Relaxed structures from a DFT study of Os on Rh's site at the 1/2⟨110⟩ 60° dislocation in Rh (Fm-3m)

They can include metastable forms and reference structures, such as a clean host or a free molecule. Learned potentials proposed many of the starting structures, and made any amorphous part.

The defect in the dipole's cell (OsRh629), relaxed in PBEsol with the first 423 atoms held:
630
Lattice="40.6923 0 -0.6684 1.2043 26.2167 0.6924 0 0 8.0214" pbc="T T T"
Rh 19.523 1.009 -0.283
Rh 24.29 0.858 -0.246
Rh 25.884 3.016 -0.175
Rh 21.156 3.115 -0.21
Rh 22.783 5.244 -0.15
Rh 38.204 7.618 -0.202
Rh 30.61 3.037 -0.112
Rh 35.337 3.162 -0.056
Rh 27.461 5.187 -0.125
Rh 32.133 5.243 -0.098
Rh 36.815 5.379 -0.078
Rh 24.398 7.395 -0.107
Rh 29.011 7.377 -0.102
Rh 19.806 7.525 -0.113
Rh 33.62 7.463 -0.122
Rh 25.966 9.565 -0.075
Rh 21.406 9.667 -0.066
Rh 40.088 3.338 0.003
Rh 22.964 11.813 -0.026
Rh 23.121 18.385 0.141
Rh 2.021 7.829 0.24
Rh 22.22 22.829 0.285
Rh 23.88 24.935 0.37
Rh 0.868 5.543 0.703
Rh 2.701 1.299 0.774
Rh 7.524 1.367 0.937
Rh 4.237 3.482 0.891
Rh 17.13 1.117 1.041
Rh 12.33 1.321 1.006
Rh 9.119 3.534 1.036
Rh 40.47 7.722 1.049
Rh 26.672 0.838 1.121
Rh 21.91 0.917 1.071
Rh 23.523 3.05 1.142
Rh 18.78 3.206 1.115
Rh 13.991 3.427 1.091
Rh 5.761 5.64 1.101
Rh 28.246 3.013 1.191
Rh 25.124 5.201 1.198
Rh 29.797 5.202 1.227
Rh 20.435 5.313 1.179
Rh 34.471 5.305 1.249
Rh 15.682 5.508 1.171
Rh 10.679 5.668 1.161
Rh 22.096 7.448 1.227
Rh 26.704 7.371 1.234
Rh 31.317 7.41 1.23
Rh 35.918 7.533 1.186
Rh 17.535 7.624 1.223
Rh 13.092 7.872 1.235
Rh 32.972 3.09 1.255
Rh 37.709 3.246 1.306
Rh 39.172 5.462 1.281
Rh 8.712 7.89 1.279
Rh 23.683 9.601 1.267
Rh 19.139 9.757 1.275
Rh 14.644 9.988 1.295
Rh 10.167 10.113 1.344
Rh 25.233 11.763 1.299
Rh 20.701 11.896 1.32
Rh 16.198 12.118 1.341
Rh 4.257 7.856 1.431
Rh 5.706 10.07 1.444
Rh 7.198 12.293 1.428
Rh 11.697 12.292 1.371
Rh 22.263 14.033 1.359
Rh 17.765 14.255 1.383
Rh 13.247 14.443 1.402
Rh 8.709 14.504 1.432
Rh 19.325 16.389 1.43
Rh 14.805 16.59 1.442
Rh 2.382 25.305 1.436
Rh 2.685 12.212 1.54
Rh 4.172 14.444 1.496
Rh 5.676 16.668 1.478
Rh 10.244 16.691 1.451
Rh 20.916 18.511 1.486
Rh 16.405 18.732 1.489
Rh 7.199 18.879 1.478
Rh 11.812 18.861 1.483
Rh 22.987 20.644 1.546
Rh 18.137 20.854 1.539
Rh 4.077 21.012 1.474
Rh 13.427 21.012 1.526
Rh 8.749 21.069 1.501
Rh 5.6 23.218 1.488
Rh 7.151 25.407 1.544
Rh 1.209 9.975 1.613
Rh 19.818 22.943 1.608
Rh 15.054 23.141 1.586
Rh 10.326 23.24 1.551
Rh 11.919 25.398 1.622
Rh 21.478 25.03 1.687
Rh 16.687 25.248 1.658
Rh 0.304 1.219 2.051
Rh 1.797 3.434 2.077
Rh 5.11 1.342 2.204
Rh 9.931 1.367 2.315
Rh 6.673 3.512 2.323
Rh 3.327 5.594 2.303
Rh 24.29 0.858 2.428
Rh 19.523 1.009 2.391
Rh 14.732 1.227 2.363
Rh 16.392 3.313 2.441
Rh 11.568 3.517 2.406
Rh 25.884 3.016 2.499
Rh 21.156 3.115 2.464
Rh 22.783 5.244 2.524
Rh 27.461 5.187 2.549
Rh 18.073 5.403 2.511
Rh 13.223 5.612 2.504
Rh 8.193 5.663 2.482
Rh 38.204 7.618 2.472
Rh 30.61 3.037 2.562
Rh 35.337 3.162 2.617
Rh 32.133 5.243 2.576
Rh 36.815 5.379 2.596
Rh 24.398 7.395 2.567
Rh 29.011 7.377 2.572
Rh 19.806 7.525 2.561
Rh 33.62 7.463 2.552
Rh 15.296 7.746 2.563
Rh 10.905 7.923 2.589
Rh 25.966 9.565 2.599
Rh 21.406 9.667 2.608
Rh 16.886 9.868 2.619
Rh 22.964 11.813 2.648
Rh 40.088 3.338 2.677
Rh 6.492 7.859 2.666
Rh 7.936 10.096 2.723
Rh 12.404 10.082 2.652
Rh 18.446 12.002 2.666
Rh 13.949 12.223 2.691
Rh 9.446 12.31 2.731
Rh 20.013 14.139 2.709
Rh 15.511 14.36 2.73
Rh 4.946 12.263 2.812
Rh 6.442 14.485 2.795
Rh 10.978 14.492 2.751
Rh 21.568 16.268 2.755
Rh 17.072 16.499 2.775
Rh 7.96 16.694 2.798
Rh 12.528 16.655 2.783
Rh 23.121 18.385 2.815
Rh 18.676 18.633 2.826
Rh 4.893 18.845 2.82
Rh 14.114 18.809 2.823
Rh 9.506 18.885 2.816
Rh 6.413 21.054 2.822
Rh 3.238 23.165 2.794
Rh 4.764 25.371 2.82
Rh 2.021 7.829 2.913
Rh 3.464 10.04 2.855
Rh 20.527 20.749 2.879
Rh 15.775 20.943 2.871
Rh 11.086 21.055 2.852
Rh 17.43 23.051 2.935
Rh 7.963 23.243 2.859
Rh 12.687 23.206 2.908
Rh 9.538 25.418 2.928
Rh 22.22 22.829 2.959
Rh 23.88 24.935 3.044
Rh 19.08 25.14 3.009
Rh 14.3 25.339 2.979
Rh 2.701 1.299 3.447
Rh 0.868 5.543 3.376
Rh 7.524 1.367 3.611
Rh 4.237 3.482 3.565
Rh 21.91 0.917 3.744
Rh 17.13 1.117 3.714
Rh 12.33 1.321 3.679
Rh 9.119 3.534 3.71
Rh 40.47 7.722 3.722
Rh 26.672 0.838 3.795
Rh 23.523 3.05 3.816
Rh 18.78 3.206 3.788
Rh 13.991 3.427 3.765
Rh 15.682 5.508 3.845
Rh 5.761 5.64 3.775
Rh 10.679 5.668 3.835
Rh 28.247 3.013 3.864
Rh 32.972 3.09 3.929
Rh 25.124 5.201 3.871
Rh 29.797 5.202 3.901
Rh 20.435 5.313 3.852
Rh 34.471 5.305 3.923
Rh 22.096 7.448 3.901
Rh 26.704 7.371 3.908
Rh 31.317 7.41 3.904
Rh 35.918 7.533 3.86
Rh 17.535 7.624 3.897
Rh 13.092 7.872 3.909
Rh 23.683 9.601 3.941
Rh 19.139 9.757 3.949
Rh 37.709 3.246 3.98
Rh 39.172 5.462 3.955
Rh 8.712 7.89 3.953
Rh 14.644 9.988 3.969
Rh 10.167 10.113 4.018
Rh 25.233 11.763 3.972
Rh 20.7 11.896 3.994
Rh 16.198 12.118 4.015
Rh 11.697 12.292 4.044
Rh 22.263 14.033 4.033
Rh 4.257 7.856 4.105
Rh 5.706 10.07 4.117
Rh 7.198 12.293 4.102
Rh 17.765 14.255 4.057
Rh 13.247 14.443 4.076
Rh 8.709 14.504 4.106
Rh 19.325 16.389 4.104
Rh 14.805 16.59 4.116
Rh 10.244 16.691 4.125
Rh 4.077 21.012 4.148
Rh 2.382 25.305 4.11
Rh 2.685 12.212 4.213
Rh 4.172 14.444 4.17
Rh 5.676 16.668 4.152
Rh 20.916 18.511 4.16
Rh 16.405 18.732 4.162
Rh 7.199 18.879 4.152
Rh 11.812 18.861 4.156
Rh 22.987 20.644 4.22
Rh 18.137 20.854 4.213
Rh 13.427 21.012 4.2
Rh 8.749 21.069 4.175
Rh 5.6 23.218 4.161
Rh 10.326 23.24 4.225
Rh 7.151 25.407 4.217
Rh 1.209 9.975 4.286
Rh 19.818 22.943 4.282
Rh 15.054 23.141 4.26
Rh 16.687 25.248 4.332
Rh 11.919 25.398 4.295
Rh 21.478 25.03 4.36
Rh 0.304 1.219 4.725
Rh 1.797 3.434 4.751
Rh 5.11 1.342 4.877
Rh 14.732 1.227 5.036
Rh 9.931 1.367 4.989
Rh 6.672 3.512 4.996
Rh 3.327 5.594 4.977
Rh 24.29 0.858 5.102
Rh 19.523 1.009 5.065
Rh 21.156 3.115 5.138
Rh 16.392 3.313 5.115
Rh 11.568 3.517 5.079
Rh 38.204 7.618 5.146
Rh 25.884 3.016 5.173
Rh 30.61 3.037 5.236
Rh 22.783 5.244 5.198
Rh 27.461 5.187 5.223
Rh 32.133 5.243 5.25
Rh 18.073 5.403 5.184
Rh 13.223 5.612 5.177
Rh 8.193 5.663 5.156
Rh 24.398 7.395 5.241
Rh 29.011 7.377 5.246
Rh 19.806 7.525 5.234
Rh 33.62 7.463 5.226
Rh 15.296 7.746 5.237
Rh 35.337 3.162 5.291
Rh 40.088 3.338 5.35
Rh 36.815 5.379 5.27
Rh 6.492 7.859 5.34
Rh 10.905 7.923 5.263
Rh 25.966 9.565 5.272
Rh 21.406 9.667 5.282
Rh 16.886 9.868 5.293
Rh 12.404 10.082 5.325
Rh 22.964 11.813 5.321
Rh 18.446 12.002 5.34
Rh 7.936 10.096 5.397
Rh 13.949 12.223 5.365
Rh 9.446 12.31 5.404
Rh 20.013 14.139 5.382
Rh 15.511 14.36 5.403
Rh 10.978 14.492 5.425
Rh 21.568 16.268 5.429
Rh 17.072 16.499 5.448
Rh 3.464 10.04 5.529
Rh 4.946 12.263 5.486
Rh 6.442 14.485 5.469
Rh 7.96 16.694 5.472
Rh 12.528 16.655 5.456
Rh 23.121 18.385 5.488
Rh 18.676 18.633 5.5
Rh 4.893 18.845 5.494
Rh 14.114 18.809 5.497
Rh 9.506 18.885 5.49
Rh 15.775 20.943 5.544
Rh 6.413 21.054 5.496
Rh 11.086 21.055 5.526
Rh 3.238 23.165 5.468
Rh 7.963 23.243 5.533
Rh 4.764 25.371 5.494
Rh 2.021 7.829 5.587
Rh 20.527 20.749 5.552
Rh 22.22 22.829 5.633
Rh 17.43 23.051 5.608
Rh 12.687 23.206 5.582
Rh 9.538 25.418 5.602
Rh 23.88 24.935 5.718
Rh 19.08 25.14 5.682
Rh 14.3 25.339 5.653
Rh 0.868 5.543 6.05
Rh 2.701 1.299 6.121
Rh 4.237 3.482 6.239
Rh 7.524 1.367 6.284
Rh 21.91 0.917 6.418
Rh 17.13 1.117 6.388
Rh 12.33 1.321 6.353
Rh 13.991 3.427 6.438
Rh 9.119 3.534 6.383
Rh 5.761 5.64 6.449
Rh 40.47 7.722 6.396
Rh 26.672 0.838 6.469
Rh 23.523 3.05 6.489
Rh 28.247 3.013 6.538
Rh 18.78 3.206 6.462
Rh 25.124 5.201 6.545
Rh 20.435 5.313 6.526
Rh 15.682 5.508 6.518
Rh 10.679 5.668 6.509
Rh 35.918 7.533 6.533
Rh 32.972 3.09 6.603
Rh 29.797 5.202 6.575
Rh 34.471 5.305 6.596
Rh 39.172 5.462 6.629
Rh 22.096 7.448 6.574
Rh 26.704 7.371 6.581
Rh 31.317 7.41 6.577
Rh 17.535 7.624 6.571
Rh 8.712 7.89 6.627
Rh 13.092 7.872 6.583
Rh 23.683 9.601 6.614
Rh 19.139 9.757 6.622
Rh 14.644 9.988 6.643
Rh 25.233 11.763 6.646
Rh 37.709 3.246 6.654
Rh 10.167 10.113 6.691
Rh 20.701 11.896 6.667
Rh 16.198 12.118 6.689
Rh 11.697 12.292 6.718
Rh 22.263 14.033 6.706
Rh 17.765 14.255 6.731
Rh 4.257 7.856 6.778
Rh 5.706 10.071 6.791
Rh 7.198 12.293 6.775
Rh 4.172 14.444 6.843
Rh 13.247 14.443 6.75
Rh 8.709 14.504 6.78
Rh 19.325 16.389 6.778
Rh 14.805 16.59 6.79
Rh 5.676 16.668 6.826
Rh 10.244 16.691 6.799
Rh 20.916 18.511 6.834
Rh 16.405 18.732 6.836
Rh 7.199 18.879 6.826
Rh 11.812 18.861 6.83
Rh 4.077 21.012 6.821
Rh 8.749 21.069 6.848
Rh 5.6 23.218 6.835
Rh 2.382 25.305 6.784
Rh 2.685 12.212 6.887
Rh 22.987 20.644 6.893
Rh 18.137 20.854 6.886
Rh 13.427 21.012 6.874
Rh 15.054 23.141 6.934
Rh 10.326 23.24 6.898
Rh 7.151 25.407 6.891
Rh 1.209 9.975 6.96
Rh 19.818 22.943 6.956
Rh 21.478 25.03 7.035
Rh 16.687 25.248 7.006
Rh 11.919 25.398 6.969
Rh 0.304 1.219 7.398
Rh 1.797 3.434 7.424
Rh 5.11 1.342 7.551
Rh 14.732 1.227 7.71
Rh 9.931 1.367 7.662
Rh 6.672 3.512 7.67
Rh 3.327 5.594 7.651
Rh 16.392 3.313 7.788
Rh 11.568 3.517 7.753
Rh 8.193 5.663 7.829
Rh 18.073 5.403 7.858
Rh 13.223 5.612 7.851
Rh 15.296 7.746 7.911
Rh 10.905 7.924 7.936
Rh 6.492 7.859 8.014
Rh 16.886 9.868 7.967
Rh 12.404 10.082 7.999
Rh 18.446 12.002 8.014
Rh 13.949 12.223 8.038
Rh 7.936 10.096 8.07
Rh 9.446 12.31 8.078
Rh 20.013 14.139 8.057
Rh 15.511 14.36 8.078
Rh 6.442 14.485 8.143
Rh 10.978 14.492 8.1
Rh 21.568 16.268 8.102
Rh 17.072 16.499 8.123
Rh 7.96 16.694 8.146
Rh 12.528 16.655 8.131
Rh 3.238 23.165 8.142
Rh 3.464 10.04 8.202
Rh 4.946 12.263 8.16
Rh 18.676 18.633 8.174
Rh 4.893 18.845 8.168
Rh 14.114 18.809 8.171
Rh 9.506 18.885 8.164
Rh 20.527 20.749 8.227
Rh 15.775 20.943 8.219
Rh 6.413 21.054 8.171
Rh 11.086 21.055 8.2
Rh 7.963 23.243 8.207
Rh 4.764 25.371 8.168
Rh 17.43 23.051 8.283
Rh 12.687 23.206 8.256
Rh 14.3 25.339 8.327
Rh 9.538 25.418 8.276
Rh 19.08 25.14 8.357
Rh 39.64 9.877 -0.3
Rh 29.058 0.849 -0.169
Rh 35.098 9.699 -0.171
Rh 36.579 11.95 -0.233
Rh 33.526 14.043 -0.165
Rh 33.828 0.949 -0.059
Rh 30.535 9.586 -0.103
Rh 27.501 11.75 -0.057
Rh 32.039 11.81 -0.121
Rh 29.012 13.962 -0.053
Rh 38.599 1.122 0.007
Rh 24.514 13.963 0.005
Rh 26.043 16.14 0.032
Rh 27.498 18.365 0.096
Rh 25.53 20.587 0.214
Rh 30.44 20.615 0.27
Rh 27.091 22.72 0.339
Rh 28.686 24.888 0.439
Rh 31.977 22.771 0.486
Rh 33.509 24.953 0.605
Rh 35.329 20.686 0.685
Rh 36.821 22.919 0.711
Rh 38.304 25.131 0.703
Rh 40.089 20.876 0.788
Rh 41.566 23.092 0.765
Rh 40.324 14.306 0.943
Rh 38.7 18.638 0.911
Rh 38.845 12.043 1.032
Rh 37.272 16.371 1.009
Rh 37.374 9.78 1.109
Rh 35.792 14.12 1.096
Os 34.199 18.403 1.136
Rh 31.446 0.884 1.23
Rh 32.818 9.634 1.206
Rh 34.31 11.872 1.165
Rh 31.261 13.982 1.237
Rh 32.747 16.222 1.188
Rh 36.21 1.032 1.312
Rh 28.251 9.562 1.251
Rh 29.767 11.767 1.254
Rh 26.764 13.944 1.319
Rh 28.273 16.158 1.325
Rh 23.807 16.173 1.398
Rh 29.717 18.393 1.382
Rh 1.113 16.555 1.549
Rh 25.306 18.33 1.46
Rh 2.591 18.791 1.499
Rh 28.018 20.591 1.568
Rh 24.642 22.738 1.644
Rh 32.888 20.628 1.732
Rh 29.541 22.742 1.727
Rh 26.279 24.888 1.734
Rh 31.099 24.913 1.844
Rh 34.413 22.815 1.977
Rh 35.905 25.033 2.001
Rh 37.74 20.795 2.108
Rh 39.197 23.01 2.078
Rh 40.693 25.222 2.071
Rh 40.986 18.721 2.197
Rh 41.111 12.137 2.288
Rh 39.529 16.476 2.275
Rh 36.426 18.544 2.329
Rh 39.64 9.877 2.374
Rh 36.579 11.95 2.439
Rh 38.056 14.213 2.353
Rh 34.999 16.304 2.429
Rh 29.058 0.85 2.504
Rh 35.098 9.699 2.502
Rh 33.527 14.048 2.508
Rh 33.828 0.949 2.614
Rh 30.535 9.586 2.572
Rh 27.501 11.75 2.617
Rh 32.039 11.811 2.553
Rh 29.012 13.96 2.622
Rh 30.504 16.18 2.603
Rh 31.959 18.382 2.604
Rh 38.601 1.124 2.681
Rh 24.514 13.963 2.679
Rh 26.043 16.14 2.705
Rh 3.393 16.62 2.844
Rh 27.498 18.364 2.768
Rh 1.74 20.95 2.802
Rh 1.901 14.384 2.885
Rh 25.531 20.587 2.888
Rh 30.458 20.608 2.943
Rh 27.092 22.721 3.012
Rh 28.685 24.888 3.112
Rh 31.969 22.777 3.157
Rh 33.509 24.954 3.278
Rh 35.358 20.724 3.37
Rh 36.819 22.92 3.383
Rh 41.568 23.092 3.439
Rh 38.304 25.132 3.376
Rh 40.089 20.876 3.462
Rh 40.324 14.305 3.616
Rh 38.706 18.636 3.59
Rh 38.845 12.043 3.705
Rh 37.261 16.376 3.685
Rh 37.373 9.781 3.783
Rh 34.31 11.872 3.839
Rh 35.793 14.11 3.775
Rh 34.196 18.436 3.781
Rh 31.447 0.884 3.904
Rh 28.251 9.56 3.925
Rh 32.818 9.634 3.88
Rh 29.769 11.77 3.927
Rh 31.266 13.991 3.909
Rh 32.743 16.21 3.874
Rh 36.212 1.033 3.986
Rh 26.764 13.944 3.993
Rh 28.273 16.159 3.999
Rh 23.807 16.173 4.072
Rh 25.307 18.33 4.135
Rh 29.71 18.398 4.062
Rh 1.112 16.555 4.223
Rh 2.591 18.791 4.173
Rh 28.014 20.591 4.239
Rh 24.642 22.738 4.317
Rh 32.885 20.667 4.416
Rh 29.536 22.741 4.399
Rh 26.279 24.888 4.408
Rh 31.097 24.915 4.518
Rh 34.414 22.822 4.652
Rh 35.907 25.036 4.676
Rh 40.692 25.222 4.745
Rh 37.732 20.79 4.781
Rh 39.196 23.008 4.752
Rh 39.529 16.473 4.947
Rh 40.991 18.721 4.872
Rh 39.641 9.877 5.048
Rh 41.111 12.137 4.961
Rh 38.058 14.211 5.026
Rh 36.43 18.532 5.017
Rh 36.581 11.94 5.114
Rh 35.002 16.282 5.112
Rh 29.059 0.847 5.178
Rh 30.535 9.587 5.245
Rh 35.098 9.697 5.176
Rh 32.039 11.81 5.227
Rh 33.527 14.043 5.183
Rh 33.828 0.949 5.288
Rh 27.502 11.751 5.291
Rh 29.013 13.961 5.295
Rh 30.503 16.187 5.278
Rh 31.958 18.399 5.277
Rh 38.6 1.124 5.354
Rh 24.513 13.963 5.353
Rh 26.043 16.14 5.379
Rh 27.495 18.366 5.444
Rh 3.394 16.62 5.518
Rh 1.74 20.951 5.476
Rh 1.901 14.384 5.558
Rh 25.528 20.587 5.562
Rh 30.452 20.613 5.618
Rh 27.09 22.72 5.687
Rh 31.969 22.778 5.828
Rh 28.684 24.888 5.786
Rh 35.343 20.714 6.028
Rh 33.509 24.956 5.952
Rh 40.089 20.876 6.137
Rh 36.817 22.916 6.059
Rh 41.566 23.092 6.113
Rh 38.302 25.13 6.05
Rh 40.324 14.305 6.291
Rh 38.707 18.637 6.253
Rh 38.846 12.044 6.379
Rh 35.794 14.111 6.438
Rh 37.261 16.376 6.357
Rh 37.373 9.782 6.457
Rh 34.311 11.869 6.513
Rh 32.743 16.213 6.533
Rh 34.178 18.432 6.505
Rh 31.447 0.884 6.578
Rh 28.251 9.561 6.599
Rh 32.818 9.633 6.554
Rh 29.769 11.77 6.602
Rh 31.265 13.993 6.585
Rh 36.211 1.033 6.659
Rh 26.764 13.944 6.666
Rh 23.807 16.173 6.746
Rh 28.273 16.159 6.673
Rh 29.714 18.395 6.723
Rh 25.306 18.33 6.807
Rh 2.59 18.791 6.846
Rh 1.112 16.555 6.897
Rh 28.016 20.592 6.914
Rh 24.642 22.738 6.991
Rh 32.875 20.675 7.079
Rh 29.536 22.744 7.073
Rh 26.279 24.888 7.082
Rh 31.099 24.913 7.193
Rh 34.419 22.819 7.329
Rh 35.906 25.034 7.349
Rh 39.194 23.007 7.426
Rh 40.693 25.222 7.418
Rh 40.987 18.721 7.546
Rh 37.728 20.787 7.455
Rh 41.111 12.137 7.635
Rh 39.529 16.475 7.621
Rh 38.056 14.212 7.7
Rh 36.426 18.527 7.691
Rh 34.993 16.296 7.795
Rh 30.504 16.184 7.953
Rh 31.96 18.409 7.967
Rh 1.901 14.384 8.232
Rh 3.393 16.62 8.192
Rh 1.741 20.95 8.15
